Relaxed crystal structures

CsLiI2 (Cmc21), relaxed in r2SCAN+rVV10:
{"group": "Cmc2_1", "cell": {"a": 4.597, "b": 20.405, "c": 13.457}, "sites": [["Cs", "4a", 0, 0.0122, 0], ["Cs", "4a", 0, 0.1563, 0.2801], ["Li", "4a", 0, 0.223, 0.9805], ["Li", "4a", 0, 0.3719, 0.2148], ["I", "4a", 0, 0.1896, 0.7833], ["I", "4a", 0, 0.3371, 0.5493], ["I", "4a", 0, 0.3561, 0.0095], ["I", "4a", 0, 0.5019, 0.2579]]}

Cs2LiVO4 (Cmc21), relaxed in r2SCAN+rVV10:
{"group": "Cmc2_1", "cell": {"a": 5.99, "b": 12.068, "c": 8.135}, "sites": [["Cs", "4a", 0, 0.1063, 0.561], ["Cs", "4a", 0, 0.4318, 0.7011], ["Li", "4a", 0, 0.296, 0.2839], ["V", "4a", 0, 0.1981, 0.0021], ["O", "4a", 0, 0.3372, 0.0462], ["O", "4a", 0, 0.1374, 0.1921], ["O", "8b", 0.2356, 0.161, 0.8958]]}

Cs2LiVO4 (Cmc21), relaxed in r2SCAN:
{"group": "Cmc2_1", "cell": {"a": 6.026, "b": 12.252, "c": 8.195}, "sites": [["Cs", "4a", 0, 0.1065, 0.561], ["Cs", "4a", 0, 0.4301, 0.6976], ["Li", "4a", 0, 0.2957, 0.283], ["V", "4a", 0, 0.1997, 0.0012], ["O", "4a", 0, 0.3367, 0.0463], ["O", "4a", 0, 0.1385, 0.189], ["O", "8b", 0.2345, 0.1639, 0.8952]]}

CsLiTeO3 (R3m), relaxed in r2SCAN+rVV10:
{"group": "R3m", "cell": {"a": 6.027, "c": 12.115}, "sites": [["Cs", "3a", 0, 0, 0], ["Li", "3a", 0, 0, 0.2604], ["Te", "3a", 0, 0, 0.5133], ["O", "9b", 0.1755, 0.8245, 0.25]]}

Cs2LiNbO4 (Cmc21), relaxed in r2SCAN+rVV10:
{"group": "Cmc2_1", "cell": {"a": 6.166, "b": 12.408, "c": 8.295}, "sites": [["Cs", "4a", 0, 0.1054, 0.561], ["Cs", "4a", 0, 0.4403, 0.7088], ["Li", "4a", 0, 0.3028, 0.2891], ["Nb", "4a", 0, 0.1944, 0.0034], ["O", "4a", 0, 0.3408, 0.0479], ["O", "4a", 0, 0.1355, 0.2076], ["O", "8b", 0.2465, 0.1518, 0.8928]]}

Cs2LiVO4 (Pmn21), relaxed in r2SCAN+rVV10:
{"group": "Pmn2_1", "cell": {"a": 5.996, "b": 6.038, "c": 7.952}, "sites": [["Cs", "2a", 0, 0.1669, 0], ["Cs", "2a", 0, 0.6717, 0.256], ["Li", "2a", 0, 0.7078, 0.7555], ["V", "2a", 0, 0.2107, 0.5109], ["O", "2a", 0, 0.4015, 0.6715], ["O", "2a", 0, 0.9467, 0.5892], ["O", "4b", 0.234, 0.2479, 0.3909]]}

Cs2LiPO4 (Cmc21), relaxed in r2SCAN+rVV10:
{"group": "Cmc2_1", "cell": {"a": 5.799, "b": 11.912, "c": 7.969}, "sites": [["Cs", "4a", 0, 0.1039, 0.561], ["Cs", "4a", 0, 0.4288, 0.7066], ["Li", "4a", 0, 0.292, 0.2933], ["P", "4a", 0, 0.2022, 0.0075], ["O", "4a", 0, 0.3296, 0.0507], ["O", "4a", 0, 0.1406, 0.1791], ["O", "8b", 0.2187, 0.1711, 0.9066]]}

Cs2LiAsO4 (Cmc21), relaxed in r2SCAN+rVV10:
{"group": "Cmc2_1", "cell": {"a": 5.942, "b": 12.088, "c": 8.136}, "sites": [["Cs", "4a", 0, 0.1048, 0.561], ["Cs", "4a", 0, 0.4357, 0.7107], ["Li", "4a", 0, 0.2938, 0.2922], ["As", "4a", 0, 0.1966, 0.0063], ["O", "4a", 0, 0.3345, 0.0491], ["O", "4a", 0, 0.1369, 0.1958], ["O", "8b", 0.2332, 0.1585, 0.901]]}

Cs2LiVO4 (Pmn21), relaxed in r2SCAN:
{"group": "Pmn2_1", "cell": {"a": 6.042, "b": 6.119, "c": 7.977}, "sites": [["Cs", "2a", 0, 0.1594, 0], ["Cs", "2a", 0, 0.6656, 0.2575], ["Li", "2a", 0, 0.7074, 0.7575], ["V", "2a", 0, 0.2107, 0.5132], ["O", "2a", 0, 0.3999, 0.6731], ["O", "2a", 0, 0.95, 0.5917], ["O", "4b", 0.2325, 0.2479, 0.3935]]}
